Relaxed point defects in SiN2 (Pa-3)

Each is one defect in a periodic cell, named by the atoms that it adds and removes. Nearby atoms may have rearranged, and its site needn't be the most stable one. Unless it was free, the lattice is the bulk crystal's, which may come from another functional.

As in place of one Si atom (AsN160Si79, atomic moments summing to 0.8 μB), relaxed in r2SCAN:
240
Lattice="4.4401 8.8802 8.8802 8.8802 -4.4401 8.8802 4.4401 8.8802 -8.8802" pbc="T T T"
N 4.898 8.415 -6.967
N 4.863 7.077 -4.851
N 6.24 9.309 -4.854
Si 6.66 6.659 -4.437
Si 6.661 11.1 -4.438
N 4.014 6.229 -4.001
N 8.455 6.235 -4.015
N 7.088 8.455 -4.007
N 7.085 12.894 -4.016
N 4.867 4.015 -2.643
N 6.235 6.235 -2.643
N 4.865 8.455 -2.641
N 9.304 8.457 -2.643
N 6.234 10.676 -2.644
Si 2.223 4.443 -2.221
Si 6.66 4.44 -2.221
Si 4.44 6.658 -2.217
Si 8.877 6.662 -2.221
Si 6.66 8.882 -2.218
Si 8.879 11.099 -2.221
Si 6.66 13.319 -2.221
N 2.647 2.654 -1.798
N 4.017 4.865 -1.792
N 8.448 4.867 -1.798
N 7.084 7.087 -1.792
N 8.453 9.308 -1.794
N 7.084 11.525 -1.794
N 8.45 13.735 -1.8
N 4.872 2.647 -0.425
N 6.234 4.867 -0.425
N 10.655 4.867 -0.421
N 4.866 7.086 -0.425
N 9.3 7.09 -0.424
N 6.234 9.306 -0.425
N 10.67 9.319 -0.426
N 9.303 11.526 -0.425
As 0 0 0
Si 2.238 2.231 -0.001
Si 6.66 2.22 0
Si 4.443 4.441 0
Si 8.868 4.444 -0.001
Si 6.659 6.662 0.001
Si 11.085 6.681 0.006
Si 4.44 8.88 0
Si 8.878 8.885 0.001
Si 6.658 11.1 0
Si 8.877 13.308 0.002
N 4.026 1.799 0.429
N 2.648 4.02 0.425
N 7.083 4.017 0.426
N 4.016 6.235 0.426
N 8.45 6.24 0.427
N 7.084 8.457 0.426
N 11.517 8.469 0.424
N 8.454 10.675 0.426
N 7.081 12.888 0.426
N 8.459 15.095 0.425
N 11.407 3.983 0.465
N 12.856 6.353 0.458
N 1.791 1.791 1.791
N 6.234 1.794 1.796
N 4.866 4.015 1.795
N 9.291 4.018 1.804
N 6.234 6.236 1.794
N 10.672 6.236 1.802
N 4.866 8.455 1.791
N 9.305 8.456 1.795
N 6.235 10.675 1.793
N 10.675 10.676 1.796
N 9.307 12.89 1.798
N 10.682 15.111 1.795
Si 2.231 -0.002 2.237
Si 4.442 2.22 2.22
Si 8.876 2.221 2.222
Si 2.22 4.441 2.221
Si 6.657 4.441 2.222
Si 11.08 4.436 2.236
Si 4.44 6.659 2.218
Si 8.877 6.661 2.223
Si 13.319 6.677 2.232
Si 6.661 8.882 2.219
Si 11.1 8.884 2.221
Si 8.881 11.099 2.221
Si 11.102 13.316 2.22
Si 8.885 15.525 2.24
N 4.02 0.424 2.647
N 2.644 2.643 2.644
N 7.083 2.645 2.647
N 11.524 2.639 2.648
N 4.014 4.864 2.644
N 7.084 7.087 2.645
N 8.455 9.307 2.645
N 12.896 9.312 2.648
N 7.086 11.526 2.643
N 11.526 11.525 2.647
N 8.456 13.739 2.648
N 11.535 15.962 2.646
N 8.441 4.867 2.651
N 12.895 4.861 2.666
N 11.522 7.087 2.655
N 6.235 0.426 4.015
N 10.676 0.426 4.015
N 4.865 2.644 4.014
N 9.305 2.646 4.016
N 6.231 4.864 4.016
N 10.672 4.865 4.021
N 4.866 7.081 4.007
N 9.306 7.085 4.015
N 13.745 7.087 4.021
N 6.239 9.307 4.009
N 10.678 9.307 4.015
N 9.306 11.525 4.015
N 13.745 11.526 4.015
N 10.675 13.744 4.015
Si 4.442 0 4.443
Si 8.88 0.002 4.436
Si 6.659 2.22 4.44
Si 11.1 2.217 4.444
Si 4.439 4.437 4.438
Si 8.875 4.44 4.443
Si 6.661 6.658 4.437
Si 11.1 6.662 4.444
Si 4.442 8.878 4.426
Si 8.885 8.88 4.438
Si 13.322 8.884 4.443
Si 6.661 11.103 4.436
Si 11.101 11.101 4.44
Si 8.88 13.318 4.444
Si 13.319 13.321 4.437
Si 13.318 4.442 4.454
N 7.085 -0.424 4.865
N 4.015 1.794 4.865
N 8.454 1.795 4.865
N 7.083 4.014 4.865
N 11.522 4.013 4.871
N 4.015 6.233 4.859
N 8.455 6.236 4.865
N 12.894 6.239 4.873
N 7.089 8.455 4.859
N 11.53 8.457 4.865
N 8.456 10.674 4.864
N 12.896 10.676 4.867
N 7.085 12.895 4.865
N 11.526 12.894 4.865
N 6.226 -2.641 6.234
N 9.305 -0.419 6.232
N 6.234 1.795 6.234
N 10.675 1.795 6.237
N 4.864 4.009 6.232
N 9.305 4.014 6.235
N 6.238 6.233 6.225
N 10.677 6.233 6.235
N 4.866 8.459 6.215
N 9.319 8.453 6.229
N 13.747 8.456 6.236
N 6.236 10.681 6.232
N 10.677 10.675 6.233
N 15.117 10.677 6.237
N 13.741 12.896 6.234
Si 8.875 -2.204 6.64
Si 4.441 6.643 6.648
Si 6.681 8.885 6.644
Si 15.529 13.322 6.643
Si 6.658 0.004 6.66
Si 8.88 2.221 6.659
Si 6.661 4.436 6.659
Si 11.1 4.439 6.662
Si 8.884 6.659 6.657
Si 13.32 6.661 6.662
Si 11.104 8.88 6.658
Si 8.884 11.1 6.659
Si 13.318 11.1 6.661
N 7.079 -1.791 7.085
N 8.454 0.431 7.082
N 7.085 2.645 7.084
N 11.525 2.645 7.087
N 8.456 4.864 7.085
N 12.894 4.865 7.089
N 7.088 7.084 7.078
N 11.526 7.084 7.086
N 8.469 9.303 7.076
N 12.894 9.305 7.085
N 11.526 11.526 7.084
N 15.969 11.53 7.089
N 4.905 6.967 8.422
N 6.353 9.338 8.415
N 9.302 -1.775 8.455
N 10.68 0.432 8.454
N 9.307 2.645 8.454
N 6.243 4.851 8.456
N 10.676 4.863 8.454
N 9.311 7.081 8.453
N 13.744 7.085 8.454
N 10.677 9.303 8.455
N 15.113 9.3 8.455
N 13.735 11.521 8.451
Si 8.884 0.012 8.878
Si 6.66 2.22 8.88
Si 11.102 2.22 8.88
Si 8.883 4.435 8.88
Si 6.675 6.639 8.875
Si 11.101 6.658 8.879
Si 8.893 8.877 8.882
Si 13.318 8.879 8.88
Si 15.523 11.089 8.882
N 8.458 1.794 9.305
N 7.091 4.002 9.306
N 11.526 4.014 9.305
N 8.461 6.231 9.304
N 12.895 6.235 9.305
N 7.105 8.454 9.301
N 11.527 8.453 9.305
N 12.888 10.673 9.305
N 9.311 -0.415 10.681
N 10.677 1.795 10.674
N 9.307 4.013 10.674
N 10.676 6.234 10.673
N 9.313 8.453 10.679
N 13.744 8.456 10.672
N 15.113 10.666 10.679
Si 8.881 2.221 11.101
Si 11.1 4.439 11.098
Si 8.884 6.658 11.101
Si 13.321 6.662 11.097
Si 11.101 8.88 11.101
Si 15.538 8.878 11.101
N 11.526 2.645 11.524
N 8.456 4.863 11.523
N 12.896 4.865 11.521
N 11.525 7.085 11.523
N 12.894 9.305 11.524
N 10.676 0.426 12.896
N 10.673 4.865 12.888
N 9.306 7.086 12.895
N 13.747 7.091 12.882
Si 11.099 2.221 13.318
Si 11.1 6.662 13.317
N 11.52 4.011 13.735
N 12.897 6.243 13.731
N 12.863 4.905 15.848

P in place of one Si atom (N160PSi79, charge +1), relaxed in r2SCAN:
240
Lattice="4.4401 8.8802 8.8802 8.8802 -4.4401 8.8802 4.4401 8.8802 -8.8802" pbc="T T T"
N 4.848 8.471 -7.118
N 4.865 7.091 -4.873
N 6.232 9.305 -4.871
Si 6.661 6.661 -4.438
Si 4.441 8.88 -4.435
Si 6.663 11.103 -4.437
N 4.015 6.238 -4.021
N 8.455 6.234 -4.015
N 7.084 8.456 -4.019
N 7.086 12.896 -4.014
N 4.865 4.015 -2.645
N 6.234 6.234 -2.647
N 4.866 8.455 -2.647
N 9.308 8.453 -2.645
N 6.235 10.675 -2.646
Si 2.223 4.444 -2.22
Si 6.659 4.44 -2.22
Si 4.439 6.662 -2.22
Si 8.877 6.661 -2.222
Si 6.661 8.88 -2.22
Si 8.881 11.1 -2.219
N 2.643 2.64 -1.791
N 4.015 4.866 -1.794
N 8.459 4.865 -1.793
N 7.084 7.085 -1.796
N 8.457 9.304 -1.795
N 7.086 11.526 -1.795
N 8.455 13.751 -1.791
N 4.862 2.644 -0.424
N 6.237 4.865 -0.426
N 10.696 4.867 -0.431
N 4.865 7.085 -0.426
N 9.306 7.084 -0.428
N 6.236 9.304 -0.426
N 10.679 9.299 -0.425
N 9.306 11.525 -0.425
P 0 0 -0.001
Si 2.226 2.236 0.005
Si 6.66 2.22 0
Si 4.443 4.442 0
Si 8.876 4.439 0
Si 6.659 6.66 -0.001
Si 11.086 6.663 -0.007
Si 4.44 8.88 0
Si 8.88 8.882 0
Si 6.661 11.098 -0.001
Si 8.88 13.315 -0.001
N 4.01 1.792 0.425
N 2.645 4.016 0.427
N 7.087 4.014 0.425
N 11.558 4.032 0.409
N 4.014 6.234 0.425
N 8.459 6.232 0.424
N 12.912 6.203 0.408
N 11.531 8.448 0.425
N 7.088 8.454 0.425
N 8.456 10.675 0.426
N 7.087 12.898 0.425
N 8.449 15.135 0.427
N 1.795 1.795 1.794
N 6.236 1.796 1.795
N 4.866 4.015 1.795
N 9.314 4.014 1.789
N 6.235 6.235 1.794
N 10.679 6.233 1.789
N 4.865 8.455 1.796
N 9.307 8.453 1.794
N 6.236 10.675 1.794
N 10.675 10.674 1.793
N 9.304 12.898 1.793
N 10.67 15.119 1.793
Si 2.236 0.006 2.225
Si 4.444 2.223 2.223
Si 8.879 2.218 2.22
Si 2.223 4.443 2.223
Si 6.662 4.441 2.219
Si 11.097 4.448 2.234
Si 4.44 6.662 2.218
Si 8.878 6.661 2.22
Si 13.326 6.665 2.236
Si 6.66 8.88 2.219
Si 11.1 8.881 2.222
Si 8.88 11.098 2.22
Si 11.099 13.317 2.221
Si 8.873 15.526 2.223
N 4.016 0.428 2.646
N 2.645 2.645 2.645
N 7.087 2.647 2.646
N 11.527 2.651 2.642
N 4.017 4.866 2.646
N 8.462 4.865 2.642
N 12.893 4.871 2.624
N 7.085 7.086 2.645
N 11.529 7.083 2.639
N 8.455 9.304 2.646
N 12.895 9.302 2.643
N 7.086 11.525 2.645
N 11.525 11.524 2.645
N 8.452 13.745 2.645
N 11.519 15.97 2.644
N 6.236 0.424 4.015
N 10.675 0.426 4.015
N 4.867 2.645 4.016
N 9.307 2.646 4.014
N 6.235 4.865 4.015
N 10.676 4.868 4.015
N 4.865 7.087 4.019
N 9.306 7.086 4.014
N 13.748 7.086 4.016
N 6.233 9.304 4.019
N 10.675 9.305 4.015
N 9.304 11.526 4.015
N 13.745 11.526 4.014
N 10.674 13.748 4.014
Si 4.442 0 4.443
Si 8.88 0.001 4.438
Si 6.661 2.219 4.441
Si 11.1 2.22 4.443
Si 4.442 4.438 4.439
Si 8.878 4.44 4.44
Si 6.661 6.657 4.437
Si 11.1 6.663 4.443
Si 8.882 8.881 4.44
Si 13.319 8.883 4.441
Si 6.661 11.1 4.438
Si 11.099 11.101 4.439
Si 8.88 13.32 4.442
Si 13.318 13.321 4.437
N 7.087 -0.427 4.867
N 4.015 1.794 4.866
N 8.457 1.795 4.865
N 7.086 4.015 4.865
N 11.528 4.016 4.862
N 4.013 6.235 4.865
N 8.455 6.235 4.866
N 12.896 6.233 4.861
N 7.085 8.452 4.865
N 11.525 8.455 4.866
N 8.453 10.675 4.867
N 12.894 10.676 4.864
N 7.085 12.894 4.865
N 11.524 12.897 4.865
N 6.241 -2.649 6.236
N 9.309 -0.425 6.235
N 6.236 1.796 6.236
N 10.674 1.796 6.235
N 4.865 4.019 6.237
N 9.305 4.017 6.234
N 6.231 6.237 6.241
N 10.675 6.235 6.235
N 9.298 8.455 6.238
N 13.744 8.454 6.234
N 6.234 10.67 6.239
N 10.674 10.674 6.235
N 15.115 10.675 6.235
N 13.745 12.893 6.235
N 4.867 8.449 6.255
Si 4.435 6.655 6.644
Si 6.663 8.873 6.646
Si 8.888 -2.206 6.657
Si 6.661 0.003 6.659
Si 8.88 2.222 6.66
Si 6.66 4.439 6.658
Si 11.101 4.44 6.661
Si 8.882 6.66 6.66
Si 13.32 6.659 6.662
Si 11.099 8.879 6.661
Si 15.537 8.877 6.658
Si 8.881 11.102 6.661
Si 13.317 11.097 6.657
Si 15.524 13.315 6.655
N 7.091 -1.799 7.087
N 8.457 0.422 7.087
N 7.086 2.647 7.087
N 11.525 2.646 7.086
N 8.454 4.867 7.086
N 12.895 4.865 7.084
N 7.081 7.087 7.091
N 11.525 7.086 7.086
N 8.447 9.306 7.091
N 12.894 9.306 7.085
N 11.524 11.525 7.085
N 15.966 11.526 7.086
N 9.311 -1.815 8.453
N 10.673 0.422 8.455
N 9.305 2.645 8.455
N 6.229 4.873 8.455
N 10.673 4.867 8.455
N 4.849 7.117 8.472
N 9.302 7.088 8.456
N 13.746 7.086 8.455
N 6.203 9.289 8.472
N 10.674 9.306 8.455
N 15.115 9.304 8.453
N 13.75 11.528 8.455
Si 8.88 0.005 8.881
Si 6.66 2.22 8.88
Si 11.099 2.223 8.881
Si 8.88 4.439 8.88
Si 6.674 6.657 8.887
Si 11.101 6.66 8.881
Si 8.885 8.882 8.88
Si 13.317 8.879 8.88
Si 15.535 11.084 8.875
N 8.454 1.795 9.305
N 7.082 4.021 9.305
N 11.524 4.016 9.306
N 8.455 6.236 9.308
N 12.896 6.235 9.306
N 7.065 8.453 9.311
N 11.524 8.455 9.306
N 12.899 10.677 9.305
N 9.305 -0.43 10.672
N 10.674 1.794 10.675
N 9.304 4.016 10.675
N 10.676 6.235 10.676
N 9.302 8.456 10.673
N 13.746 8.455 10.674
N 15.117 10.681 10.671
Si 8.879 2.221 11.1
Si 11.099 4.44 11.1
Si 8.884 6.66 11.102
Si 13.322 6.659 11.1
Si 11.101 8.881 11.1
Si 15.537 8.877 11.101
N 11.525 2.645 11.526
N 8.452 4.867 11.525
N 12.894 4.865 11.527
N 11.527 7.086 11.527
N 12.896 9.306 11.525
N 10.674 0.424 12.895
N 10.676 4.865 12.899
N 9.305 7.086 12.896
N 13.745 7.083 12.901
Si 11.097 2.218 13.317
Si 13.319 4.44 13.315
Si 11.099 6.66 13.319
N 11.528 4.016 13.751
N 12.895 6.229 13.753
N 12.912 4.849 15.997

P in place of one Si atom (N160PSi79, charge -1), relaxed in r2SCAN:
240
Lattice="4.4401 8.8802 8.8802 8.8802 -4.4401 8.8802 4.4401 8.8802 -8.8802" pbc="T T T"
N 4.907 8.403 -6.95
N 6.241 9.309 -4.852
N 4.865 7.073 -4.848
Si 6.659 6.658 -4.439
Si 4.44 8.877 -4.433
Si 6.658 11.097 -4.44
N 4.012 6.226 -3.998
N 8.455 6.235 -4.014
N 7.088 8.454 -4.007
N 7.085 12.894 -4.016
N 4.867 4.014 -2.644
N 6.236 6.235 -2.642
N 4.865 8.453 -2.64
N 9.302 8.457 -2.645
N 6.234 10.674 -2.643
Si 6.661 4.441 -2.22
Si 4.441 6.657 -2.217
Si 8.88 6.661 -2.218
Si 6.659 8.88 -2.218
Si 8.879 11.1 -2.221
Si 6.663 13.321 -2.218
N 2.648 2.658 -1.8
N 4.016 4.864 -1.792
N 8.448 4.867 -1.796
N 7.086 7.085 -1.792
N 8.452 9.307 -1.794
N 7.084 11.524 -1.794
N 8.45 13.734 -1.801
N 4.872 2.648 -0.425
N 6.232 4.867 -0.424
N 10.646 4.865 -0.416
N 4.866 7.086 -0.424
N 9.302 7.088 -0.421
N 6.233 9.307 -0.424
N 10.667 9.32 -0.427
N 9.303 11.523 -0.425
P 0.001 0.004 -0.003
Si 2.226 2.214 -0.005
Si 6.66 2.22 0
Si 4.439 4.44 0.001
Si 8.872 4.441 0.002
Si 6.66 6.661 0.002
Si 11.1 6.671 0.009
Si 4.44 8.88 0
Si 8.878 8.882 0.001
Si 6.659 11.102 0.001
Si 8.881 13.313 0.001
N 4.026 1.8 0.429
N 2.646 4.016 0.424
N 7.081 4.016 0.427
N 4.016 6.235 0.427
N 8.448 6.24 0.428
N 7.083 8.457 0.426
N 11.514 8.47 0.424
N 8.453 10.674 0.426
N 7.082 12.889 0.426
N 8.465 15.088 0.424
N 11.389 3.975 0.479
N 12.847 6.361 0.462
N 1.791 1.79 1.791
N 6.234 1.793 1.795
N 4.864 4.015 1.795
N 9.288 4.017 1.808
N 6.233 6.236 1.796
N 10.671 6.235 1.805
N 4.866 8.456 1.792
N 9.305 8.457 1.795
N 6.235 10.676 1.794
N 10.677 10.676 1.798
N 9.309 12.889 1.799
N 10.686 15.11 1.795
Si 2.213 -0.007 2.226
Si 4.439 2.218 2.217
Si 8.879 2.223 2.221
Si 6.656 4.439 2.224
Si 11.088 4.43 2.22
Si 4.44 6.659 2.22
Si 8.88 6.661 2.222
Si 13.316 6.664 2.214
Si 6.661 8.882 2.22
Si 11.1 8.881 2.218
Si 8.882 11.101 2.221
Si 6.662 13.321 2.22
Si 11.104 13.32 2.22
Si 8.89 15.54 2.232
N 4.016 0.423 2.645
N 2.644 2.643 2.644
N 7.083 2.644 2.646
N 4.012 4.865 2.645
N 7.084 7.087 2.646
N 8.455 9.308 2.645
N 12.896 9.311 2.649
N 7.086 11.526 2.645
N 11.527 11.526 2.648
N 8.459 13.742 2.648
N 11.538 15.959 2.648
N 11.525 2.635 2.65
N 8.437 4.869 2.654
N 12.896 4.856 2.674
N 11.521 7.087 2.657
N 6.233 0.427 4.014
N 10.675 0.425 4.015
N 4.863 2.646 4.013
N 9.303 2.645 4.016
N 6.232 4.865 4.016
N 10.673 4.861 4.019
N 4.866 7.084 4.008
N 9.306 7.085 4.015
N 13.744 7.084 4.017
N 6.238 9.309 4.008
N 10.677 9.306 4.015
N 9.308 11.525 4.015
N 13.746 11.525 4.016
N 10.677 13.743 4.017
Si 4.439 0 4.439
Si 8.88 0.002 4.438
Si 6.658 2.221 4.439
Si 11.1 2.218 4.44
Si 4.438 4.441 4.44
Si 8.878 4.44 4.442
Si 6.66 6.662 4.441
Si 11.101 6.658 4.44
Si 4.441 8.883 4.433
Si 8.882 8.88 4.439
Si 13.322 8.879 4.44
Si 6.661 11.102 4.439
Si 11.102 11.099 4.442
Si 8.881 13.318 4.442
Si 13.321 13.32 4.442
N 7.084 -0.423 4.863
N 4.015 1.795 4.864
N 8.453 1.795 4.865
N 7.083 4.014 4.866
N 11.522 4.012 4.872
N 4.016 6.236 4.864
N 8.455 6.235 4.865
N 12.894 6.236 4.873
N 7.087 8.459 4.861
N 11.528 8.455 4.865
N 8.458 10.675 4.864
N 12.897 10.675 4.868
N 7.085 12.896 4.865
N 11.527 12.893 4.867
N 6.223 -2.639 6.233
N 9.302 -0.421 6.232
N 6.234 1.793 6.232
N 10.674 1.794 6.235
N 4.864 4.008 6.232
N 9.305 4.012 6.235
N 6.24 6.233 6.222
N 10.676 6.234 6.235
N 4.864 8.465 6.208
N 9.322 8.452 6.227
N 13.748 8.456 6.236
N 6.236 10.686 6.23
N 10.677 10.677 6.234
N 15.117 10.678 6.237
N 13.744 12.898 6.236
Si 8.871 -2.218 6.647
Si 6.657 0 6.66
Si 11.099 0 6.66
Si 8.879 2.219 6.66
Si 6.66 4.439 6.662
Si 11.099 4.439 6.661
Si 4.446 6.655 6.668
Si 8.881 6.66 6.658
Si 13.321 6.661 6.66
Si 6.671 8.89 6.659
Si 11.104 8.881 6.657
Si 8.882 11.098 6.659
Si 13.321 11.103 6.664
Si 15.547 13.327 6.656
N 7.075 -1.79 7.085
N 8.452 0.431 7.082
N 7.084 2.643 7.082
N 11.525 2.645 7.086
N 8.456 4.863 7.085
N 12.894 4.865 7.088
N 7.09 7.086 7.075
N 11.527 7.084 7.085
N 8.471 9.304 7.074
N 12.896 9.305 7.085
N 11.526 11.527 7.085
N 15.97 11.532 7.09
N 4.919 6.948 8.412
N 6.363 9.346 8.404
N 9.297 -1.768 8.455
N 10.678 0.431 8.454
N 9.307 2.646 8.455
N 6.247 4.848 8.456
N 10.677 4.863 8.455
N 9.311 7.081 8.452
N 13.744 7.085 8.454
N 10.679 9.304 8.453
N 15.115 9.305 8.457
N 13.733 11.52 8.451
Si 8.879 0.007 8.88
Si 6.66 2.22 8.88
Si 11.102 2.218 8.88
Si 8.882 4.437 8.88
Si 6.659 6.647 8.87
Si 11.1 6.659 8.879
Si 8.887 8.879 8.878
Si 13.322 8.881 8.88
Si 15.536 11.109 8.886
N 8.458 1.796 9.306
N 7.095 3.998 9.308
N 11.527 4.013 9.305
N 8.458 6.232 9.302
N 12.895 6.234 9.304
N 7.111 8.456 9.296
N 11.528 8.454 9.304
N 12.889 10.672 9.306
N 9.31 -0.415 10.681
N 10.677 1.796 10.674
N 9.309 4.013 10.675
N 10.674 6.235 10.672
N 9.312 8.453 10.677
N 13.745 8.457 10.673
N 15.113 10.663 10.68
Si 11.098 -0.001 11.099
Si 8.882 2.22 11.102
Si 11.101 4.44 11.099
Si 8.88 6.659 11.099
Si 13.319 6.664 11.097
Si 11.099 8.88 11.1
N 11.526 2.646 11.524
N 8.459 4.863 11.526
N 12.896 4.867 11.521
N 11.524 7.086 11.523
N 12.893 9.306 11.524
N 10.675 0.427 12.896
N 10.672 4.866 12.888
N 9.305 7.085 12.894
N 13.748 7.095 12.878
Si 11.103 2.223 13.322
Si 11.101 6.662 13.319
N 11.52 4.012 13.734
N 12.896 6.248 13.728
N 12.856 4.92 15.833

P in place of one Si atom (N160PSi79, atomic moments summing to 0.8 μB), loosely relaxed in r2SCAN:
240
Lattice="4.4401 8.8802 8.8802 8.8802 -4.4401 8.8802 4.4401 8.8802 -8.8802" pbc="T T T"
N 4.878 8.435 -7.026
N 4.862 7.081 -4.859
N 6.236 9.308 -4.861
Si 6.659 6.66 -4.439
Si 4.44 8.879 -4.433
Si 6.66 11.1 -4.437
N 4.013 6.231 -4.007
N 8.454 6.235 -4.016
N 7.086 8.456 -4.013
N 7.085 12.895 -4.015
N 4.865 4.013 -2.643
N 6.235 6.235 -2.644
N 4.865 8.454 -2.643
N 9.304 8.456 -2.645
N 6.234 10.674 -2.644
Si 2.221 4.442 -2.221
Si 6.659 4.44 -2.22
Si 4.439 6.658 -2.218
Si 8.878 6.662 -2.221
Si 6.66 8.879 -2.219
Si 8.88 11.1 -2.22
Si 6.659 13.317 -2.22
N 2.645 2.65 -1.797
N 4.015 4.863 -1.793
N 8.452 4.866 -1.797
N 7.084 7.085 -1.794
N 8.453 9.306 -1.795
N 7.085 11.524 -1.794
N 8.451 13.741 -1.795
N 4.867 2.645 -0.424
N 6.234 4.866 -0.425
N 10.668 4.867 -0.424
N 4.865 7.085 -0.425
N 9.302 7.087 -0.425
N 6.234 9.305 -0.425
N 10.671 9.312 -0.427
N 9.304 11.525 -0.425
P 0 0 0
Si 2.227 2.223 -0.001
Si 6.66 2.22 0
Si 4.441 4.44 0.001
Si 8.873 4.441 0.001
Si 6.659 6.661 0.001
Si 11.092 6.669 0.001
Si 4.44 8.88 0
Si 8.879 8.882 -0.001
Si 6.66 11.1 0
Si 8.88 13.313 0.001
N 4.019 1.795 0.429
N 2.646 4.016 0.425
N 7.083 4.016 0.426
N 11.466 4.002 0.447
N 4.015 6.235 0.425
N 8.452 6.237 0.426
N 12.874 6.294 0.437
N 7.085 8.456 0.425
N 11.522 8.461 0.422
N 8.455 10.675 0.426
N 7.083 12.893 0.426
N 8.456 15.107 0.426
N 1.795 1.794 1.795
N 6.237 1.795 1.796
N 4.865 4.015 1.796
N 9.299 4.018 1.799
N 6.234 6.235 1.795
N 10.673 6.236 1.797
N 4.865 8.456 1.793
N 9.306 8.455 1.794
N 6.236 10.675 1.794
N 10.676 10.675 1.796
N 9.306 12.893 1.797
N 10.677 15.113 1.796
Si 2.224 -0.001 2.228
Si 4.443 2.22 2.221
Si 8.88 2.222 2.219
Si 2.221 4.443 2.22
Si 6.658 4.441 2.222
Si 11.091 4.439 2.228
Si 4.439 6.66 2.219
Si 8.877 6.66 2.222
Si 13.32 6.668 2.223
Si 6.661 8.881 2.218
Si 11.102 8.881 2.218
Si 8.881 11.099 2.22
Si 6.659 13.318 2.221
Si 11.102 13.317 2.22
Si 8.881 15.534 2.229
N 4.017 0.425 2.645
N 2.646 2.646 2.647
N 7.085 2.646 2.646
N 11.524 2.643 2.647
N 4.015 4.865 2.646
N 8.447 4.868 2.649
N 7.083 7.087 2.645
N 11.524 7.085 2.65
N 8.456 9.305 2.645
N 12.897 9.307 2.645
N 7.087 11.525 2.644
N 11.526 11.524 2.647
N 8.455 13.743 2.647
N 11.53 15.963 2.645
N 12.894 4.865 2.653
N 6.236 0.426 4.016
N 10.676 0.426 4.015
N 4.865 2.645 4.015
N 9.306 2.646 4.015
N 6.233 4.865 4.016
N 10.674 4.865 4.018
N 4.865 7.084 4.012
N 9.305 7.085 4.015
N 13.746 7.085 4.016
N 6.237 9.306 4.012
N 10.677 9.305 4.014
N 9.305 11.525 4.016
N 13.745 11.526 4.015
N 10.674 13.745 4.015
Si 4.441 0 4.441
Si 8.881 0.001 4.437
Si 6.66 2.221 4.44
Si 11.1 2.218 4.443
Si 4.44 4.439 4.441
Si 8.877 4.441 4.441
Si 6.661 6.659 4.438
Si 11.1 6.661 4.442
Si 4.441 8.881 4.433
Si 8.883 8.88 4.439
Si 13.321 8.881 4.44
Si 6.66 11.102 4.437
Si 11.1 11.1 4.44
Si 8.88 13.319 4.443
Si 13.319 13.321 4.439
N 7.086 -0.425 4.866
N 4.015 1.795 4.865
N 8.455 1.796 4.865
N 7.083 4.015 4.867
N 11.523 4.014 4.868
N 4.015 6.235 4.864
N 8.455 6.236 4.866
N 12.895 6.236 4.868
N 7.087 8.455 4.862
N 11.528 8.456 4.864
N 8.455 10.674 4.866
N 12.896 10.675 4.865
N 7.085 12.895 4.865
N 11.525 12.895 4.865
N 6.23 -2.643 6.235
N 9.305 -0.423 6.234
N 6.235 1.796 6.234
N 10.674 1.795 6.236
N 4.863 4.013 6.235
N 9.304 4.015 6.235
N 6.237 6.236 6.231
N 10.677 6.234 6.235
N 4.866 8.455 6.228
N 9.313 8.453 6.231
N 13.746 8.456 6.234
N 6.236 10.677 6.233
N 10.675 10.675 6.234
N 15.114 10.674 6.233
N 13.744 12.896 6.235
Si 8.879 -2.213 6.652
Si 6.658 0.003 6.66
Si 8.879 2.221 6.66
Si 6.659 4.44 6.662
Si 11.1 4.439 6.662
Si 4.441 6.652 6.657
Si 8.883 6.66 6.659
Si 13.321 6.66 6.661
Si 6.669 8.881 6.652
Si 11.102 8.88 6.658
Si 8.88 11.098 6.661
Si 13.317 11.101 6.659
Si 15.536 13.321 6.653
N 7.083 -1.793 7.084
N 8.454 0.427 7.083
N 7.085 2.646 7.085
N 11.524 2.645 7.086
N 8.454 4.866 7.086
N 12.895 4.865 7.087
N 7.087 7.084 7.083
N 11.527 7.085 7.086
N 8.461 9.302 7.081
N 12.895 9.306 7.085
N 11.524 11.526 7.085
N 15.965 11.526 7.085
N 4.886 7.026 8.443
N 6.294 9.318 8.434
N 9.305 -1.787 8.454
N 10.677 0.427 8.455
N 9.306 2.645 8.455
N 6.239 4.859 8.458
N 10.675 4.865 8.455
N 9.308 7.083 8.454
N 13.745 7.085 8.455
N 10.677 9.305 8.454
N 15.115 9.305 8.455
N 13.741 11.525 8.451
Si 8.88 0.007 8.88
Si 6.66 2.22 8.88
Si 11.101 2.22 8.88
Si 8.881 4.438 8.881
Si 6.668 6.651 8.879
Si 11.102 6.66 8.88
Si 8.887 8.879 8.88
Si 13.319 8.88 8.88
Si 15.533 11.097 8.881
N 8.456 1.796 9.305
N 7.089 4.008 9.307
N 11.526 4.015 9.306
N 8.458 6.233 9.305
N 12.896 6.235 9.305
N 7.093 8.454 9.304
N 11.526 8.455 9.305
N 12.894 10.675 9.304
N 9.31 -0.421 10.676
N 10.675 1.796 10.674
N 9.307 4.014 10.675
N 10.676 6.235 10.674
N 9.309 8.454 10.677
N 13.745 8.457 10.673
N 15.116 10.671 10.677
Si 8.88 2.221 11.1
Si 11.101 4.441 11.099
Si 8.883 6.659 11.101
Si 13.321 6.662 11.098
Si 11.102 8.88 11.101
N 11.526 2.646 11.524
N 8.457 4.864 11.525
N 12.896 4.867 11.523
N 11.526 7.086 11.525
N 12.896 9.307 11.524
N 10.675 0.425 12.895
N 10.675 4.865 12.893
N 9.306 7.085 12.896
N 13.747 7.089 12.887
Si 11.1 2.22 13.317
Si 11.102 6.66 13.319
N 11.524 4.012 13.741
N 12.898 6.24 13.739
N 12.882 4.885 15.906
